Relaxed structures from a DFT study of interstitial H near the interface of HfO2/SiO2 on Si(001)

They can include metastable forms and reference structures, such as a clean host or a free molecule. Learned potentials proposed many of the starting structures, and made any amorphous part.

A periodic cell (H5Hf33O130Si122, charge -1), relaxed in r2SCAN:
290
Lattice="10.8885 0 0 0 10.8885 0 1.0762 -0.3654 37.9438" pbc="T T T"
O 2.861 2.737 0.106
O 8.328 8.116 0.16
Si 4.041 3.862 0.275
Si 9.469 9.275 0.251
Si 1.601 1.741 0.408
Si 2.012 7.057 0.366
Si 4.11 9.392 0.402
Si 7.209 6.98 0.485
Si 7.519 1.806 0.555
Si 9.189 3.586 0.588
Si 0.251 8.156 1.531
Si 2.836 0.058 1.6
Si 5.683 2.788 1.639
Si 8.492 0.029 1.7
Si 3.038 5.472 1.708
Si 5.641 8.205 1.729
Si 0.11 2.775 1.839
Si 8.317 5.393 1.782
Si 4.282 1.386 2.963
Si 9.793 6.802 2.985
Si 1.539 9.54 2.99
Si 7.042 9.585 3.034
Si 6.934 4.112 3.147
Si 1.568 4.167 3.059
Si 4.352 6.813 3.119
Si 9.794 1.303 3.182
Si 5.637 0.036 4.377
Si 2.939 2.748 4.361
Si 8.355 2.712 4.428
Si 0.222 5.499 4.43
Si 2.923 8.2 4.382
Si 8.414 8.179 4.353
Si 0.268 -0.04 4.486
Si 5.656 5.479 4.527
Si 1.628 1.381 5.78
Si 6.988 1.371 5.777
Si 4.258 4.089 5.792
Si 9.738 4.098 5.763
Si 1.576 6.854 5.776
Si 7.065 6.86 5.793
Si 9.742 9.506 5.785
Si 4.294 9.554 5.766
Si 8.362 -0.007 7.108
Si 0.228 2.735 7.114
Si 5.632 2.732 7.131
Si 2.918 5.48 7.129
Si 8.398 5.469 7.143
Si 5.679 8.212 7.144
Si 2.971 0.037 7.169
Si 0.214 8.17 7.159
Si 9.728 1.365 8.446
Si 1.564 4.123 8.484
Si 6.999 4.103 8.464
Si 4.302 6.823 8.489
Si 9.75 6.815 8.529
Si 1.581 9.539 8.499
Si 7.015 9.584 8.531
Si 4.351 1.371 8.551
Si 11.051 -0.019 9.828
Si 8.374 2.744 9.778
Si 2.954 2.782 9.82
Si 5.645 5.446 9.857
Si 11.105 5.454 9.885
Si 2.975 8.204 9.864
Si 8.363 8.18 9.863
Si 5.799 0.13 9.955
Si 1.566 1.38 11.07
Si 9.686 4.083 11.178
Si 1.598 6.836 11.213
Si 6.988 6.82 11.218
Si 4.397 9.578 11.175
Si 4.286 4.114 11.266
Si 9.709 9.512 11.267
Si 7.234 1.565 11.482
Si 2.966 0.075 12.394
H 8.194 2.494 12.426
Si 11.049 2.64 12.422
Si 8.325 5.45 12.562
Si 2.95 5.52 12.606
Si 5.67 8.184 12.623
Si 11.114 8.165 12.58
Si 8.356 -0.108 12.727
Si 5.611 2.767 12.678
Si 1.519 4.024 13.703
Si 1.665 9.609 13.753
Si 4.254 1.311 13.932
Si 9.781 1.303 13.93
Si 9.716 6.808 13.923
Si 6.987 4.124 14.028
Si 4.251 6.92 14.048
Si 7 9.452 14.164
Si 2.607 2.504 15.073
Si 10.917 5.165 15.056
Si 0.551 0.188 15.179
Si 8.707 2.955 15.163
Si 3.279 8.773 15.215
Si 5.093 10.4 15.232
Si 5.85 5.765 15.317
Si 8.227 7.831 15.468
O 1.562 1.387 15.662
O 9.824 4.071 15.679
O 7.054 6.755 15.825
H 0.816 5.788 16.146
O 3.054 3.336 16.408
O 8.158 2.192 16.515
H 5.358 -0.061 16.639
O 11.199 10.237 16.584
O 5.089 5.412 16.728
O 2.5 8.645 16.699
O 8.917 8.103 16.956
Si 1.29 9.35 17.537
Si 2.586 3.382 17.948
O 6.463 3.557 17.921
Si 7.848 2.723 18.001
O 10.022 5.913 17.997
O 1.059 3.968 18.087
Si 5.294 4.656 18.122
Si 9.791 7.507 18.187
O 11.234 8.236 18.245
O 9.212 3.47 18.517
O 2.681 1.898 18.57
Si 10.492 4.492 18.634
O 3.812 4.211 18.651
O 1.964 10.249 18.713
O 7.446 1.509 18.973
O 5.923 5.585 19.302
Si 2.067 0.76 19.514
O 9.007 7.742 19.631
O 0.566 1.286 19.89
O 6.666 10.079 19.988
O 10.717 4.746 20.214
Si 7.531 0.556 20.253
O 9.125 0.262 20.45
Si 6.373 5.193 20.804
O 2.927 0.594 20.875
Si 10.391 1.041 21.052
O 7.82 4.545 21.093
Si 9.195 7.994 21.22
Hf 5.995 8.802 21.303
O 5.277 4.157 21.446
O 6.367 6.663 21.517
O 7.074 1.219 21.649
O 10.354 8.963 21.601
O 3.248 5.767 21.667
Hf 9.714 4.473 21.814
O 10.028 2.423 21.903
O 4.143 8.241 21.896
O 9.323 6.587 22.085
O 7.849 8.568 22.05
O 2.837 3.154 22.173
Si 3.881 4.372 22.193
O 1.543 7.704 22.155
O 11.05 0.291 22.335
Si 3.007 7.193 22.373
O 5.396 10.278 22.575
Hf 3.137 1.042 22.779
O 11.283 4.82 23.146
Hf 0.687 9.244 23.125
Hf 7.575 6.636 23.325
O 2.581 9.965 23.291
Hf 6.572 0.856 23.529
O 4.894 1.962 23.579
O 1.585 1.821 23.74
O 6.461 5.011 23.823
O 3.833 4.606 23.853
Hf 10.429 1.55 23.95
O 8.402 1.989 24.008
O 8.851 4.872 23.956
O 3.338 7.212 24.05
O 5.874 7.618 24.046
Hf 4.436 9.198 24.12
Hf 1.837 3.835 24.172
Hf 10.421 6.042 24.727
O 11.454 7.838 24.662
O 10.626 10.611 24.732
O 8.719 7.459 24.785
O 6.215 10.153 24.891
Hf 7.498 3.613 25.011
Hf 5.033 5.929 24.985
O 3.712 0.343 25.061
O 10.992 3.079 25.259
O 6.573 1.678 25.544
O 1.371 5.488 25.465
Hf 4.534 2.205 25.714
O 2.71 3.018 25.901
O 5.582 4.017 25.935
Hf 2.149 7.324 26.007
O 3.709 8.778 26.027
O 6.691 6.28 26.327
O 3.751 6.029 26.507
O 8.596 9.777 26.52
O 9.782 6.004 26.605
Hf 6.813 -0.234 26.752
O 1.45 0.781 26.847
Hf 8.291 7.593 26.778
Hf 10.516 10.427 26.786
O 7.99 3.765 26.905
O 1.275 9.128 26.866
Hf 3.016 10.48 26.901
O 9.918 1.458 27.035
Hf 0.933 2.721 27.155
O 4.684 0.9 27.352
O 6.484 8.828 27.554
Hf 6.503 4.922 27.891
O 9.967 7.954 28.015
O 1.939 6.912 28.068
O 7.26 1.142 28.189
O 10.384 3.921 28.198
O 2.233 3.8 28.317
Hf 8.871 2.503 28.376
O 4.897 3.681 28.46
Hf 3.373 5.479 28.492
O 8.017 6.179 28.547
Hf 9.95 5.863 28.746
O 5.217 6.399 28.846
O 2.767 9.728 28.865
O 10.613 10.341 28.871
Hf 0.828 8.519 28.974
Hf 5.59 1.887 29.203
O 0.919 1.875 29.343
O 7.293 3.478 29.401
Hf 5.756 8.339 29.385
O 5.404 10.499 29.661
O 3.719 1.517 29.891
O 11.063 6.943 30.106
Hf 2.349 2.98 30.198
O 9.274 1.89 30.268
O 2.897 5.121 30.377
O 7.372 8.212 30.362
Hf 3.598 10.374 30.52
Hf 10.893 0.498 30.581
O 9.532 4.675 30.732
O 4.396 8.482 30.884
O 0.914 9.369 30.881
O 5.842 2.512 31.233
Hf 7.922 3.254 31.393
O 1.936 0.865 31.599
O 1.046 3.695 31.649
Si 7.704 8.409 31.931
Si 10.568 4.512 31.953
O 3.494 3.387 32.065
O 7.063 4.938 32.066
Hf 11.159 7.876 32.139
O 9.165 7.848 32.188
O 9.873 0.1 32.269
O 2.388 7.219 32.251
O 7.456 9.957 32.303
Si 4.823 2.605 32.51
Hf 2.507 5.191 32.46
O 7.799 1.711 32.614
O 11.228 5.822 32.615
O 6.494 7.597 32.749
O 3.198 9.844 32.692
Si 8.4 0.253 32.916
O 4.251 1.119 32.868
O 4.717 5.951 32.937
Si 2.736 0.482 32.989
Hf 4.047 7.959 32.957
O 9.746 3.601 33.053
Si 6.367 5.944 33.089
O 5.435 3.32 33.839
O 11.183 8.731 33.921
O 1.914 0.784 34.307
O 2.432 5.21 34.416
O 8.251 0.073 34.537
O 7.177 5.842 34.499
Si 9.971 3.446 34.72
O 3.403 7.626 34.806
O 11.498 2.889 35.047
O 8.771 2.519 35.234
O 9.246 7.474 35.221
O 3.476 2.547 35.305
O 9.628 4.923 35.264
Si 1.946 1.963 35.437
Si 5.104 2.804 35.373
Si 2.431 6.462 35.441
Si 10.742 8.149 35.357
O 6.186 1.571 35.507
Si 8.476 6.069 35.469
Si 7.8 1.248 35.555
O 11.809 6.985 35.708
O 5.436 3.815 36.605
O 10.803 9.233 36.59
O 1.858 1.277 36.897
O 2.859 5.898 36.899
O 8.155 0.79 37.047
O 7.858 6.002 36.964
H 5.832 9.597 37.131
H 10.742 3.639 37.196
O 4.106 7.89 37.856

A periodic cell (H5Hf33O130Si122, charge -1), relaxed in r2SCAN:
290
Lattice="10.8885 0 0 0 10.8885 0 1.0762 -0.3654 37.9438" pbc="T T T"
O 2.856 2.731 0.103
O 8.322 8.111 0.159
Si 4.034 3.857 0.274
Si 9.462 9.271 0.252
Si 1.595 1.737 0.408
Si 2.005 7.053 0.37
Si 4.102 9.39 0.408
Si 7.203 6.977 0.486
Si 7.51 1.802 0.561
Si 9.181 3.583 0.595
Si 0.242 8.152 1.533
Si 2.827 0.055 1.605
Si 5.672 2.785 1.641
Si 8.484 0.022 1.701
Si 3.032 5.465 1.706
Si 5.635 8.201 1.732
Si 0.105 2.771 1.841
Si 8.308 5.39 1.787
Si 4.271 1.385 2.97
Si 9.784 6.8 2.991
Si 1.529 9.536 2.993
Si 7.035 9.579 3.038
Si 6.923 4.108 3.149
Si 1.566 4.162 3.061
Si 4.346 6.805 3.117
Si 9.784 1.298 3.182
Si 5.632 0.035 4.376
Si 2.929 2.744 4.375
Si 8.345 2.709 4.429
Si 0.22 5.495 4.429
Si 2.914 8.188 4.375
Si 8.403 8.174 4.365
Si 5.645 5.472 4.53
Si 0.254 10.843 4.488
Si 4.286 9.544 5.746
Si 1.607 1.373 5.786
Si 6.978 1.372 5.784
Si 4.253 4.085 5.804
Si 9.735 4.095 5.755
Si 1.57 6.849 5.781
Si 7.062 6.842 5.801
Si 9.734 9.505 5.797
Si 2.964 0.018 7.148
Si 8.36 0.003 7.121
Si 0.203 2.731 7.121
Si 5.637 2.739 7.147
Si 8.401 5.449 7.149
Si 2.909 5.476 7.14
Si 5.662 8.203 7.128
Si 0.207 8.164 7.165
Si 4.31 1.383 8.525
Si 9.716 1.368 8.488
Si 1.53 4.126 8.486
Si 7.007 4.099 8.494
Si 4.287 6.84 8.488
Si 9.743 6.811 8.536
Si 1.573 9.538 8.497
Si 7.024 9.55 8.514
Si 11.056 -0.025 9.834
Si 2.907 2.768 9.797
Si 5.668 5.497 9.826
Si 5.691 0.035 9.875
Si 8.338 2.717 9.856
Si 11.097 5.46 9.894
Si 2.94 8.187 9.865
Si 8.373 8.181 9.883
H 5.491 2.861 10.194
Si 1.56 1.373 11.08
Si 4.522 3.897 11.092
Si 9.694 4.079 11.198
Si 1.619 6.796 11.244
Si 6.993 6.824 11.23
Si 4.363 9.531 11.202
Si 7.014 1.376 11.293
Si 9.72 9.526 11.279
Si 2.987 0.09 12.414
Si 11.077 2.66 12.445
Si 3.071 5.442 12.504
Si 8.344 5.454 12.58
Si 5.679 8.174 12.647
Si 11.129 8.162 12.584
Si 8.339 -0.043 12.681
Si 5.715 2.7 12.748
Si 1.581 4.057 13.676
Si 1.684 9.605 13.758
Si 9.793 1.318 13.925
Si 9.747 6.802 13.94
Si 4.295 1.295 13.98
Si 4.231 6.883 14.026
Si 7.039 4.125 14.073
Si 7.015 9.481 14.154
Si 2.623 2.52 15.061
Si 10.985 5.17 15.058
Si 0.569 0.191 15.166
Si 8.771 2.976 15.198
Si 3.291 8.742 15.226
Si 5.852 5.783 15.31
Si 5.101 10.366 15.264
Si 8.245 7.846 15.456
O 1.562 1.406 15.635
O 9.908 4.068 15.707
O 7.054 6.783 15.798
H 0.878 5.808 16.145
O 3.053 3.347 16.405
O 8.214 2.196 16.535
O 11.209 10.254 16.577
H 5.376 -0.104 16.672
O 5.11 5.423 16.727
O 2.492 8.636 16.703
O 8.916 8.111 16.955
Si 1.292 9.36 17.535
Si 2.598 3.39 17.949
O 6.487 3.565 17.904
Si 7.871 2.733 18.013
O 10.037 5.927 17.994
O 1.077 3.985 18.102
Si 5.315 4.659 18.117
Si 9.79 7.519 18.187
O 11.225 8.261 18.25
O 9.227 3.489 18.537
O 2.688 1.906 18.568
O 3.835 4.21 18.646
Si 10.508 4.511 18.642
O 1.974 10.259 18.706
O 7.455 1.524 18.983
O 5.941 5.584 19.3
Si 2.074 0.768 19.512
O 9.005 7.747 19.631
O 0.573 1.292 19.888
O 6.671 10.088 19.989
O 10.729 4.773 20.221
Si 7.538 0.563 20.257
O 9.132 0.267 20.452
Si 6.379 5.196 20.807
O 2.933 0.6 20.874
Si 10.399 1.047 21.051
O 7.825 4.548 21.1
Si 9.196 7.999 21.221
Hf 5.999 8.808 21.303
O 5.28 4.162 21.446
O 6.37 6.668 21.517
O 10.355 8.968 21.602
O 7.08 1.224 21.653
O 3.251 5.771 21.667
Hf 9.721 4.48 21.815
O 10.036 2.43 21.901
O 4.146 8.246 21.896
O 9.325 6.593 22.087
O 7.851 8.574 22.051
O 2.84 3.159 22.173
Si 3.883 4.377 22.193
O 1.546 7.71 22.154
O 11.057 0.296 22.334
Si 3.01 7.197 22.373
O 5.399 10.283 22.575
Hf 3.14 1.047 22.779
O 11.287 4.826 23.149
Hf 0.69 9.248 23.125
Hf 7.578 6.641 23.326
O 2.584 9.969 23.29
Hf 6.575 0.86 23.532
O 4.897 1.965 23.58
O 1.589 1.826 23.741
O 6.464 5.015 23.824
Hf 10.433 1.554 23.95
O 3.835 4.611 23.853
O 8.406 1.994 24.009
O 8.855 4.876 23.957
O 3.34 7.216 24.049
O 5.877 7.622 24.047
Hf 4.438 9.202 24.12
Hf 1.841 3.84 24.174
Hf 10.423 6.046 24.729
O 11.457 7.842 24.662
O 10.628 10.616 24.731
O 8.721 7.463 24.787
O 6.217 10.156 24.892
Hf 7.502 3.618 25.012
Hf 5.036 5.933 24.986
O 3.714 0.346 25.062
O 10.994 3.082 25.259
O 6.576 1.681 25.545
O 1.372 5.492 25.468
Hf 4.536 2.208 25.715
O 2.713 3.022 25.902
O 5.584 4.02 25.935
Hf 2.152 7.328 26.008
O 3.711 8.782 26.028
O 6.693 6.283 26.328
O 3.753 6.032 26.508
O 8.598 9.78 26.522
O 9.783 6.007 26.606
Hf 6.815 -0.232 26.754
O 1.451 0.785 26.847
Hf 8.292 7.596 26.78
Hf 10.518 10.431 26.785
O 7.991 3.768 26.907
O 1.276 9.131 26.867
Hf 3.017 10.484 26.902
O 9.919 1.462 27.035
Hf 0.934 2.724 27.156
O 4.686 0.903 27.352
O 6.486 8.831 27.556
Hf 6.503 4.924 27.892
O 9.967 7.956 28.018
O 1.941 6.916 28.069
O 7.26 1.144 28.19
O 10.384 3.924 28.199
O 2.233 3.803 28.317
Hf 8.871 2.506 28.378
O 4.897 3.683 28.459
Hf 3.374 5.481 28.493
O 8.017 6.182 28.548
Hf 9.949 5.865 28.748
O 5.218 6.401 28.847
O 2.767 9.732 28.866
O 10.614 10.344 28.87
Hf 0.828 8.521 28.975
Hf 5.59 1.889 29.204
O 0.918 1.877 29.343
O 7.293 3.48 29.402
Hf 5.755 8.341 29.386
O 5.404 10.501 29.662
O 3.718 1.519 29.891
O 11.064 6.944 30.107
Hf 2.348 2.982 30.198
O 9.274 1.891 30.27
O 2.896 5.123 30.378
O 7.37 8.214 30.363
Hf 3.598 10.376 30.521
Hf 10.892 0.499 30.582
O 9.53 4.676 30.733
O 4.395 8.484 30.885
O 0.912 9.37 30.882
O 5.841 2.513 31.233
Hf 7.921 3.255 31.395
O 1.934 0.866 31.598
O 1.045 3.696 31.65
Si 7.702 8.41 31.933
Si 10.567 4.513 31.954
O 3.493 3.389 32.065
O 7.061 4.938 32.067
Hf 11.157 7.877 32.14
O 9.164 7.847 32.187
O 9.871 0.1 32.27
O 2.386 7.22 32.252
O 7.455 9.958 32.305
Si 4.821 2.605 32.51
Hf 2.505 5.192 32.461
O 7.797 1.711 32.615
O 11.227 5.823 32.617
O 3.195 9.844 32.693
O 6.492 7.597 32.75
Si 8.399 0.253 32.918
O 4.248 1.119 32.867
O 4.714 5.952 32.937
Si 2.732 0.482 32.989
Hf 4.044 7.96 32.958
O 9.744 3.601 33.054
Si 6.365 5.944 33.089
O 5.432 3.319 33.84
O 11.178 8.731 33.922
O 1.909 0.784 34.306
O 2.43 5.209 34.417
O 8.251 0.074 34.538
O 7.174 5.841 34.499
Si 9.967 3.446 34.722
O 3.401 7.626 34.807
O 11.494 2.888 35.049
O 8.767 2.519 35.236
O 9.242 7.474 35.222
O 3.472 2.545 35.304
O 9.625 4.923 35.265
Si 1.942 1.962 35.438
Si 5.1 2.801 35.372
Si 2.428 6.462 35.442
Si 10.737 8.148 35.357
O 6.183 1.569 35.506
Si 8.472 6.068 35.47
Si 7.797 1.248 35.556
O 11.805 6.985 35.707
O 5.431 3.812 36.605
O 10.797 9.23 36.591
O 1.853 1.273 36.897
O 2.853 5.897 36.901
O 8.15 0.791 37.05
O 7.853 5.999 36.965
H 5.823 9.595 37.137
H 10.73 3.634 37.201
O 4.098 7.888 37.862

A periodic cell (H5Hf33O130Si122, charge -1), relaxed in r2SCAN:
290
Lattice="10.8885 0 0 0 10.8885 0 1.0762 -0.3654 37.9438" pbc="T T T"
O 2.842 2.751 0.099
O 8.312 8.126 0.156
Si 4.023 3.874 0.272
Si 9.454 9.284 0.251
Si 1.588 1.75 0.409
Si 1.999 7.066 0.371
Si 4.098 9.401 0.407
Si 7.197 6.988 0.486
Si 7.505 1.817 0.561
Si 9.175 3.593 0.595
Si 0.236 8.166 1.53
Si 2.823 0.07 1.6
Si 5.665 2.805 1.629
Si 8.477 0.035 1.701
Si 3.023 5.48 1.711
Si 5.629 8.211 1.732
Si 0.099 2.782 1.843
Si 8.304 5.403 1.784
Si 4.269 1.404 2.958
Si 9.779 6.813 2.988
Si 1.523 9.551 2.987
Si 7.03 9.591 3.037
Si 6.914 4.122 3.137
Si 1.556 4.175 3.065
Si 4.337 6.821 3.122
Si 9.777 1.31 3.181
Si 5.628 0.059 4.363
Si 8.329 2.721 4.413
Si 2.924 2.756 4.367
Si 0.206 5.508 4.432
Si 2.907 8.212 4.375
Si 8.4 8.184 4.362
Si 0.251 -0.035 4.485
Si 5.641 5.485 4.524
Si 9.701 4.109 5.748
Si 4.278 9.585 5.738
Si 1.599 1.39 5.779
Si 6.982 1.379 5.781
Si 4.248 4.098 5.795
Si 1.565 6.864 5.774
Si 7.052 6.858 5.796
Si 9.732 9.513 5.795
Si 8.363 0.013 7.119
Si 5.638 2.742 7.136
Si 11.07 2.745 7.093
Si 2.906 5.49 7.119
Si 5.656 8.236 7.101
Si 2.944 0.04 7.152
Si 8.384 5.469 7.153
Si 0.205 8.174 7.162
Si 1.53 4.122 8.44
Si 4.299 6.852 8.447
Si 4.318 1.388 8.522
Si 9.727 1.37 8.482
Si 7.007 4.09 8.495
Si 9.738 6.818 8.534
Si 1.573 9.545 8.5
Si 7.028 9.556 8.505
Si 11.072 -0.012 9.842
Si 2.893 2.787 9.759
Si 5.663 5.522 9.782
Si 2.955 8.189 9.846
Si 5.7 0.039 9.871
Si 8.35 2.712 9.852
Si 11.101 5.449 9.868
Si 8.369 8.181 9.879
Si 4.096 4.346 11.011
Si 1.594 1.379 11.092
Si 9.7 4.081 11.191
Si 1.569 6.843 11.202
Si 7 6.807 11.226
Si 4.367 9.535 11.197
Si 7.095 1.306 11.295
Si 9.722 9.527 11.28
H 4.983 3.392 12.023
Si 3.013 0.088 12.425
Si 11.082 2.649 12.429
Si 8.354 5.446 12.572
Si 2.925 5.559 12.572
Si 5.691 8.166 12.629
Si 11.114 8.174 12.572
Si 8.359 -0.057 12.716
Si 5.991 2.432 12.965
Si 1.58 4.018 13.693
Si 1.704 9.584 13.749
Si 9.817 1.314 13.931
Si 9.763 6.779 13.941
Si 4.347 1.213 14.037
Si 4.269 6.874 14.03
Si 7.126 4.102 14.107
Si 7.018 9.454 14.161
Si 2.672 2.495 15.063
Si 11.018 5.167 15.081
Si 0.599 0.174 15.155
Si 8.835 2.971 15.235
Si 3.282 8.699 15.234
Si 5.879 5.742 15.303
Si 5.101 10.284 15.317
Si 8.257 7.819 15.451
O 1.599 1.385 15.621
O 9.988 4.041 15.761
O 7.062 6.76 15.797
H 0.921 5.832 16.144
O 3.067 3.335 16.408
O 8.262 2.18 16.557
O 11.225 10.246 16.569
O 5.122 5.392 16.715
O 2.472 8.583 16.703
H 5.383 10.68 16.729
O 8.919 8.094 16.952
Si 1.293 9.344 17.534
O 6.511 3.555 17.897
Si 7.895 2.724 18.026
Si 2.613 3.379 17.953
O 10.052 5.92 17.996
O 1.096 3.982 18.113
Si 5.333 4.642 18.113
Si 9.789 7.509 18.192
O 11.215 8.266 18.264
O 2.697 1.892 18.567
O 9.243 3.484 18.562
O 3.855 4.193 18.646
Si 10.526 4.507 18.651
O 1.993 10.245 18.694
O 7.462 1.518 18.993
O 5.956 5.572 19.294
Si 2.083 0.751 19.509
O 8.999 7.734 19.633
O 0.579 1.269 19.882
O 6.674 10.08 19.991
O 10.745 4.778 20.229
Si 7.544 0.552 20.263
O 9.138 0.255 20.453
Si 6.385 5.19 20.805
O 2.939 0.586 20.872
Si 10.406 1.036 21.048
O 7.83 4.542 21.1
Si 9.197 7.991 21.222
Hf 6 8.802 21.307
O 5.284 4.158 21.443
O 6.374 6.663 21.513
O 10.359 8.96 21.598
O 7.088 1.212 21.659
O 3.253 5.764 21.666
Hf 9.727 4.473 21.815
O 10.044 2.422 21.893
O 4.147 8.239 21.892
O 9.328 6.586 22.088
O 7.854 8.567 22.054
O 2.846 3.15 22.169
Si 3.887 4.37 22.192
O 1.548 7.702 22.154
O 11.062 0.288 22.334
Si 3.012 7.19 22.372
O 5.398 10.278 22.578
Hf 3.144 1.04 22.779
Hf 0.692 9.241 23.124
O 11.29 4.818 23.15
Hf 7.58 6.635 23.326
O 2.586 9.962 23.291
Hf 6.578 0.852 23.537
O 4.9 1.96 23.58
O 1.593 1.82 23.739
O 6.467 5.01 23.824
Hf 10.436 1.548 23.948
O 3.838 4.604 23.851
O 8.41 1.989 24.008
O 8.858 4.87 23.957
O 3.342 7.21 24.049
O 5.878 7.617 24.043
Hf 4.439 9.197 24.123
Hf 1.844 3.834 24.175
Hf 10.425 6.041 24.73
O 11.458 7.837 24.662
O 10.629 10.611 24.731
O 8.722 7.458 24.786
O 6.217 10.15 24.895
Hf 7.504 3.612 25.012
Hf 5.037 5.928 24.985
O 3.715 0.341 25.061
O 10.997 3.075 25.259
O 6.579 1.676 25.546
O 1.374 5.487 25.468
Hf 4.538 2.204 25.715
O 2.715 3.017 25.903
O 5.585 4.016 25.934
Hf 2.152 7.323 26.01
O 3.711 8.778 26.029
O 6.692 6.281 26.327
O 3.755 6.028 26.508
O 8.598 9.777 26.522
O 9.785 6.004 26.607
Hf 6.815 -0.235 26.757
O 1.451 0.781 26.847
Hf 8.293 7.593 26.78
Hf 10.518 10.428 26.787
O 7.992 3.766 26.906
O 1.276 9.127 26.867
Hf 3.017 10.48 26.902
O 9.919 1.459 27.037
Hf 0.934 2.721 27.158
O 4.687 0.9 27.352
O 6.486 8.828 27.557
Hf 6.504 4.923 27.892
O 9.968 7.953 28.017
O 1.943 6.913 28.069
O 7.26 1.142 28.192
O 10.385 3.922 28.199
O 2.233 3.8 28.318
Hf 8.871 2.504 28.379
O 4.898 3.682 28.458
Hf 3.375 5.478 28.495
O 8.018 6.181 28.547
Hf 9.95 5.863 28.75
O 5.218 6.399 28.848
O 2.767 9.73 28.866
O 10.613 10.342 28.87
Hf 0.828 8.52 28.976
Hf 5.589 1.889 29.205
O 0.916 1.875 29.343
O 7.293 3.479 29.402
Hf 5.753 8.34 29.388
O 5.402 10.501 29.663
O 3.717 1.519 29.89
O 11.065 6.944 30.107
Hf 2.345 2.981 30.201
O 9.273 1.891 30.271
O 2.895 5.121 30.378
O 7.369 8.214 30.364
Hf 3.597 10.377 30.522
Hf 10.89 0.498 30.584
O 9.529 4.678 30.732
O 4.393 8.485 30.885
O 0.91 9.37 30.882
O 5.838 2.516 31.233
Hf 7.919 3.257 31.396
O 1.932 0.867 31.598
O 1.042 3.696 31.651
Si 7.701 8.41 31.934
Si 10.564 4.515 31.955
O 3.489 3.389 32.067
O 7.058 4.94 32.066
Hf 11.156 7.878 32.142
O 9.162 7.847 32.187
O 9.869 0.102 32.272
O 2.384 7.221 32.252
O 7.454 9.958 32.307
Si 4.819 2.607 32.51
Hf 2.503 5.193 32.464
O 7.794 1.712 32.613
O 11.225 5.824 32.617
O 3.192 9.846 32.693
O 6.489 7.598 32.75
Si 8.396 0.255 32.92
O 4.247 1.12 32.867
O 4.711 5.953 32.938
Si 2.73 0.484 32.99
Hf 4.042 7.962 32.96
O 9.738 3.606 33.053
Si 6.362 5.945 33.09
O 5.429 3.323 33.839
O 11.175 8.736 33.921
O 1.906 0.787 34.306
O 2.427 5.214 34.419
O 8.243 0.079 34.54
O 7.171 5.843 34.499
Si 9.963 3.451 34.722
O 3.397 7.63 34.807
O 11.49 2.893 35.046
O 8.762 2.524 35.235
O 9.238 7.479 35.219
O 3.467 2.55 35.301
O 9.621 4.928 35.265
Si 1.937 1.967 35.437
Si 5.095 2.81 35.373
Si 2.423 6.467 35.444
Si 10.732 8.154 35.357
O 6.178 1.578 35.511
Si 8.468 6.073 35.471
Si 7.792 1.254 35.559
O 11.8 6.991 35.706
O 5.421 3.826 36.601
O 10.792 9.239 36.589
O 1.846 1.281 36.897
O 2.849 5.906 36.903
O 7.847 6.009 36.965
O 8.147 0.797 37.051
H 5.822 9.602 37.134
H 10.73 3.644 37.203
O 4.095 7.898 37.862
